Relaxed point defects in RuMg15S16 (Im-3m)

Each is one defect in a periodic cell, named by the atoms that it adds and removes. Nearby atoms may have rearranged, and its site needn't be the most stable one. Unless it was free, the lattice is the bulk crystal's, which may come from another functional.

Ru in place of one S atom (Mg30Ru3S31, charge -2), relaxed in r2SCAN+rVV10:
64
Lattice="0 0 -10.3274 0 10.3274 0 10.3274 0 0" pbc="T T T"
S 0.013 2.426 -10.264
Mg 7.813 2.522 -10.297
S 5.299 2.727 -10.287
Mg 0.023 5.133 -10.281
S 2.577 5.193 -10.293
Mg 5.175 5.238 -10.316
S 7.793 5.172 -10.305
S 10.294 7.748 -10.319
Ru 10.098 10.151 -10.163
Mg 2.813 2.775 -10.077
Mg 2.464 0.149 -8.337
Mg 0.025 7.762 -7.769
S 2.577 7.773 -7.778
Mg 5.143 7.781 -7.785
Mg 7.726 10.324 -7.837
S 10.286 10.312 -7.757
S 5.137 0.021 -7.727
Mg 0.04 2.547 -7.717
Mg 5.211 2.591 -7.686
S 7.783 2.586 -7.695
S 0.009 5.144 -7.692
Mg 2.614 5.225 -7.713
Mg 7.744 5.163 -7.725
S 7.757 7.738 -7.743
S 2.621 2.657 -7.592
S 5.187 5.18 -7.63
Ru 5.195 5.151 -5.157
S 5.182 7.623 -5.185
Mg 2.612 7.71 -5.229
Mg 7.741 7.72 -5.17
S 2.572 10.29 -5.199
Mg 5.17 10.31 -5.24
S 7.791 10.301 -5.177
S 0.033 2.549 -5.106
Mg 2.635 2.523 -5.061
Mg 7.768 2.555 -5.13
S 5.209 2.676 -5.117
Mg 0.042 5.121 -5.127
S 2.708 5.112 -5.113
S 7.68 5.14 -5.149
S 0.005 7.686 -5.15
Mg 0.02 10.274 -5.142
Mg 2.801 10.073 -2.78
S 5.204 5.111 -2.682
S 2.619 7.59 -2.664
S 5.293 10.286 -2.727
Mg 5.213 2.547 -2.551
S 7.803 2.564 -2.569
S 0.031 5.099 -2.556
Mg 7.765 5.123 -2.56
Mg 0.038 7.706 -2.553
Mg 5.205 7.681 -2.596
S 7.779 7.691 -2.591
Mg 0.063 2.478 -2.489
Mg 2.633 5.058 -2.527
Mg 7.809 10.292 -2.524
S 2.642 2.433 -2.438
S 0.005 10.243 -2.427
Ru 1.975 0.592 -0.593
Mg 4.643 0.147 -0.151
Mg 2.465 8.33 -0.152
S 7.528 0.015 -0.017
S 5.137 7.727 -0.026
Mg 7.734 7.836 -0.002

Ru in place of one S atom (Mg30Ru3S31, charge -4), relaxed in r2SCAN+rVV10:
64
Lattice="0 0 -10.3274 0 10.3274 0 10.3274 0 0" pbc="T T T"
S 7.786 0.009 -10.324
S 2.638 5.14 -10.315
S 10.317 7.637 -10.283
S 5.282 7.67 -10.306
Mg 7.821 7.797 -10.298
Mg 2.726 7.604 -10.095
Ru 10.285 0.531 -9.802
Mg 2.421 10.228 -8.228
Mg 0.052 2.427 -7.905
Mg 5.166 2.541 -7.792
S 7.746 2.573 -7.758
Mg 7.744 5.13 -7.752
S 5.167 10.296 -7.776
Mg 7.776 10.306 -7.829
S 2.621 2.589 -7.742
S 0.012 5.105 -7.714
Mg 2.63 5.108 -7.718
S 5.196 5.138 -7.677
Mg 0.029 7.68 -7.749
Mg 5.189 7.72 -7.698
S 7.744 7.691 -7.707
S 2.627 7.639 -7.591
S 10.287 10.129 -7.567
S 2.638 0.018 -5.191
Mg 5.177 0.002 -5.235
S 7.731 0.001 -5.196
S 0.012 2.617 -5.227
Mg 2.63 2.615 -5.224
Mg 7.744 2.582 -5.203
S 5.197 2.656 -5.195
Mg 0.038 5.162 -5.169
Ru 5.179 5.169 -5.163
S 7.661 5.164 -5.17
S 2.706 5.216 -5.116
S 0.027 7.686 -5.111
S 5.193 7.676 -5.121
Mg 7.765 7.749 -5.146
Mg 2.618 7.79 -5.065
Mg 0.035 10.316 -5.144
S 5.283 0.026 -2.662
S 10.317 0.049 -2.695
Mg 2.729 0.238 -2.728
Mg 0.029 2.582 -2.653
S 2.627 2.742 -2.693
S 5.193 5.211 -2.656
Mg 5.189 2.634 -2.612
S 7.744 2.625 -2.641
S 0.027 5.221 -2.646
Mg 7.765 5.186 -2.586
S 7.775 7.751 -2.58
Mg 7.822 0.033 -2.536
Mg 2.618 5.268 -2.542
Mg 5.192 7.784 -2.548
Mg 0.054 7.859 -2.473
S 2.619 7.915 -2.417
Ru 1.926 9.899 -0.434
S 10.288 2.765 -0.204
Mg 2.422 2.105 -0.105
Mg 4.537 10.23 -0.102
Mg 7.777 2.506 -0.026
S 5.167 2.556 -0.038
Mg 5.177 5.097 -0.003
S 7.73 5.138 -0.006
Mg 0.035 5.188 -0.015

Ru in place of one S atom (Mg30Ru3S31, charge +1, atomic moments summing to 0.9 μB), relaxed in r2SCAN+rVV10:
64
Lattice="0 0 -10.3274 0 10.3274 0 10.3274 0 0" pbc="T T T"
Ru 0.331 0.032 -10.299
S 0.054 7.932 -10.316
Mg 2.635 7.996 -10.281
Ru 2.416 0.549 -9.788
S 2.542 2.345 -7.987
Mg 5.154 2.541 -7.789
S 7.725 2.55 -7.781
Mg 10.277 2.529 -7.802
S 0.01 5.123 -7.771
Mg 2.589 5.138 -7.783
Mg 7.709 5.125 -7.751
S 7.737 7.7 -7.752
S 5.105 10.279 -7.771
Mg 7.719 10.285 -7.78
S 10.286 10.273 -7.829
S 5.134 5.101 -7.678
S 2.574 7.673 -7.705
Mg 5.17 7.67 -7.737
Mg 10.306 7.706 -7.745
Mg 2.544 10.095 -7.379
Mg 2.588 2.548 -5.194
S 0.009 2.56 -5.208
Mg 7.709 2.579 -5.206
S 5.133 2.652 -5.229
S 2.691 5.097 -5.234
Ru 5.164 5.136 -5.194
S 7.657 5.139 -5.191
Mg 10.312 5.149 -5.181
S 5.167 7.626 -5.178
S 0.015 7.736 -5.161
Mg 7.735 7.706 -5.166
Mg 0.007 10.313 -5.153
Mg 5.181 10.296 -5.166
S 7.773 10.305 -5.17
Mg 2.615 7.678 -5.113
S 2.573 10.315 -5.005
S 2.573 2.626 -2.659
Mg 5.168 2.592 -2.661
Mg 2.615 5.22 -2.654
S 5.167 5.152 -2.703
S 7.736 2.578 -2.63
Mg 10.305 2.586 -2.626
S 0.015 5.17 -2.595
Mg 7.734 5.164 -2.625
Mg 5.177 7.715 -2.615
S 7.764 7.747 -2.582
Mg 0.019 7.754 -2.577
S 2.594 7.771 -2.561
S 5.187 10.318 -2.625
Mg 7.767 10.326 -2.548
S 0.054 0.015 -2.399
Mg 2.635 0.05 -2.34
Mg 2.539 2.958 -0.238
S 10.286 2.504 -0.059
S 5.1 2.555 -0.051
Mg 5.226 10.25 -0.079
S 7.747 0.004 0
Mg 7.718 2.55 -0.046
Mg 0.005 5.179 -0.017
Mg 5.179 5.164 -0.033
S 7.771 5.16 -0.025
S 2.573 5.33 -0.016
S 5.187 7.706 -0.013
Mg 7.766 7.783 -0.004

Ru in place of one S atom (Mg30Ru3S31, charge +3, atomic moments summing to 0.8 μB), loosely relaxed in r2SCAN+rVV10:
64
Lattice="0 0 -10.3274 0 10.3274 0 10.3274 0 0" pbc="T T T"
Ru 0.029 0.03 -10.285
S 7.868 0.019 -10.314
S 5.126 2.591 -10.284
S 2.59 5.126 -10.284
S 7.768 5.162 -10.319
S 5.162 7.768 -10.319
S 0.019 7.867 -10.313
S 0.066 0.066 -8.079
Mg 10.206 2.838 -7.932
Mg 2.838 10.206 -7.932
S 5.223 0.072 -7.769
Mg 5.39 2.627 -7.764
S 7.812 2.579 -7.773
S 0.072 5.223 -7.768
Mg 2.627 5.39 -7.764
Mg 10.318 7.743 -7.758
S 2.579 7.811 -7.773
S 7.769 7.768 -7.756
Mg 7.743 10.318 -7.758
Mg 7.721 5.2 -7.738
Mg 5.2 7.722 -7.739
S 5.123 5.124 -7.633
Ru 1.037 1.036 -6.414
S 5.175 2.724 -5.253
S 2.725 5.176 -5.253
Mg 5.195 0.001 -5.153
S 7.687 0.011 -5.179
Mg 7.736 2.602 -5.168
S 7.678 5.147 -5.191
Mg -0.001 5.195 -5.153
Ru 5.187 5.187 -5.181
S 0.01 7.688 -5.179
Mg 2.601 7.737 -5.169
S 5.146 7.678 -5.192
Mg 7.685 7.686 -5.17
S 2.679 0.035 -5.149
S 0.036 2.679 -5.149
Mg 2.723 2.724 -5.069
Mg 10.037 10.038 -4.773
S 5.166 5.167 -2.68
Mg 2.595 0.005 -2.568
S 5.162 0.023 -2.579
Mg 0.005 2.596 -2.568
S 2.6 2.6 -2.645
Mg 5.193 2.618 -2.627
S 7.756 2.584 -2.593
S 0.023 5.162 -2.579
Mg 2.618 5.194 -2.628
Mg 7.732 5.175 -2.612
Mg 5.175 7.733 -2.612
S 2.585 7.756 -2.593
S 7.759 7.758 -2.6
Mg 7.713 0.005 -2.533
Mg 0.005 7.713 -2.534
S 0.011 0.011 -2.441
Mg 2.614 2.615 -0.228
Mg 5.189 5.189 -0.053
Mg 5.252 0.007 -0.038
S 2.473 0.089 -0.02
S 0.088 2.473 -0.02
Mg 7.763 2.59 -0.042
Mg 0.007 5.253 -0.038
Mg 2.59 7.763 -0.042
Mg 7.756 7.757 -0.024

Ru in place of one S atom (Mg30Ru3S31, charge -1, atomic moments summing to 0.9 μB), relaxed in r2SCAN+rVV10:
64
Lattice="0 0 -10.3274 0 10.3274 0 10.3274 0 0" pbc="T T T"
S 0.017 2.457 -10.27
Mg 7.797 2.532 -10.291
S 5.264 2.671 -10.288
Mg 0.026 5.133 -10.288
S 2.583 5.238 -10.298
Mg 5.175 5.225 -10.316
S 7.781 5.168 -10.309
S 10.286 7.78 -10.318
Ru 10.264 10.189 -10.204
Mg 2.772 2.83 -10.068
Mg 2.505 0.131 -8.252
Mg 0.013 7.744 -7.753
S 2.571 7.788 -7.793
Mg 5.144 7.766 -7.772
Mg 7.715 10.326 -7.804
S 10.288 10.31 -7.787
S 5.143 0.018 -7.747
Mg 0.019 2.559 -7.714
Mg 5.2 2.598 -7.679
S 7.77 2.585 -7.697
S 0.01 5.149 -7.703
Mg 2.61 5.23 -7.709
Mg 7.737 5.164 -7.719
S 7.747 7.737 -7.74
S 2.604 2.647 -7.606
S 5.176 5.177 -7.633
Ru 5.182 5.148 -5.153
S 5.17 7.628 -5.184
S 0.007 7.698 -5.157
Mg 2.608 7.708 -5.232
Mg 7.733 7.711 -5.169
S 2.581 10.296 -5.24
Mg 5.173 10.31 -5.228
S 7.78 10.301 -5.177
S 0.031 2.546 -5.112
Mg 2.63 2.535 -5.074
Mg 7.762 2.561 -5.127
S 5.199 2.67 -5.116
Mg 0.029 5.125 -5.132
S 2.699 5.121 -5.119
S 7.671 5.137 -5.15
Mg 0.024 10.28 -5.147
Mg 2.766 10.07 -2.828
S 5.193 5.109 -2.674
S 5.263 10.285 -2.675
Mg 5.206 2.549 -2.554
S 7.786 2.555 -2.558
S 0.028 5.107 -2.555
Mg 7.759 5.12 -2.571
S 2.6 7.607 -2.65
Mg 0.015 7.704 -2.566
Mg 5.192 7.673 -2.605
S 7.762 7.692 -2.592
Mg 0.038 2.494 -2.506
Mg 2.627 5.072 -2.536
S 0.011 10.25 -2.452
Mg 7.795 10.286 -2.54
S 2.625 2.435 -2.438
Ru 2.034 0.598 -0.589
Mg 4.764 0.081 -0.086
Mg 2.499 8.255 -0.132
S 5.141 7.745 -0.025
Mg 7.715 7.795 -0.004
S 7.657 10.323 -0.004

Ru in place of one S atom (Mg30Ru3S31, charge -3, atomic moments summing to 0.9 μB), loosely relaxed in r2SCAN+rVV10:
64
Lattice="0 0 -10.3274 0 10.3274 0 10.3274 0 0" pbc="T T T"
S 2.633 5.141 -10.312
Mg 5.174 5.097 -10.324
S 7.737 5.144 -10.325
Mg 0.039 5.221 -10.305
S 5.283 7.644 -10.298
S 0.012 7.741 -10.26
Mg 7.82 7.794 -10.296
Mg 2.761 7.575 -10.1
Ru 10.171 0.397 -9.936
Mg 2.407 10.195 -8.31
Mg 0.021 2.428 -7.903
Mg 5.148 2.519 -7.812
S 2.58 2.564 -7.768
S 7.748 2.581 -7.755
Mg 7.774 10.315 -7.843
S 0.012 5.135 -7.695
Mg 2.611 5.103 -7.728
Mg 7.752 5.141 -7.744
Mg 0.033 7.719 -7.715
Mg 5.197 7.719 -7.697
S 7.759 7.711 -7.699
S 5.162 10.283 -7.749
S 5.188 5.128 -7.636
S 2.628 7.656 -7.61
S 10.31 10.209 -7.585
S 2.634 0.021 -5.192
Mg 5.174 0.009 -5.235
S 7.738 0.006 -5.187
S 0.012 2.638 -5.196
Mg 2.61 2.604 -5.228
Mg 7.751 2.589 -5.194
S 5.187 2.698 -5.203
Mg 0.04 5.181 -5.152
Ru 5.191 5.17 -5.164
S 7.671 5.169 -5.164
Mg 0.039 0.028 -5.113
S 2.714 5.21 -5.122
S 5.198 7.643 -5.121
S 0.035 7.724 -5.097
Mg 2.622 7.796 -5.075
Mg 7.775 7.756 -5.138
Mg 2.76 0.232 -2.758
S 5.282 0.033 -2.688
S 2.628 2.721 -2.675
S 5.199 5.212 -2.691
S 0.011 0.072 -2.592
Mg 0.034 2.616 -2.612
Mg 5.198 2.636 -2.612
S 7.76 2.634 -2.624
S 0.035 5.235 -2.609
Mg 7.775 5.197 -2.576
S 7.801 7.76 -2.574
Mg 7.819 0.037 -2.538
Mg 2.622 5.256 -2.537
Mg 5.214 7.786 -2.546
Mg 0.069 7.858 -2.474
S 2.641 7.904 -2.428
Ru 1.914 9.778 -0.555
Mg 2.407 2.023 -0.137
S 10.31 2.748 -0.122
Mg 4.567 10.197 -0.135
Mg 7.773 2.489 -0.02
S 5.161 2.583 -0.048
S 7.673 10.308 -0.023
